Relaxed surfaces of AlNi5Te2 (I4/mmm)

Miller indices refer to the conventional cell with roughly a = 3.6 Å, c = 19.4 Å. A slab's termination, or an adsorbate's site, needn't be the most stable one. Unless it was free, the lattice is the bulk crystal's, which may come from another functional.

A (001) slab (2 Al, 10 Ni and 4 Te atoms), relaxed in r2SCAN+rVV10:
16
Lattice="3.6251 0 0 0 3.6251 0 0 0 30.7713" pbc="T T F"
Te 0 0 7.118
Ni 1.813 0 8.813
Ni 0 1.813 8.813
Ni 0 0 10.492
Al 1.813 1.813 10.496
Ni 1.813 0 12.172
Ni 0 1.813 12.172
Te 0 0 13.863
Te 1.813 1.813 16.908
Ni 1.813 0 18.599
Ni 0 1.813 18.599
Al 0 0 20.275
Ni 1.813 1.813 20.279
Ni 1.813 0 21.958
Ni 0 1.813 21.958
Te 1.813 1.813 23.653
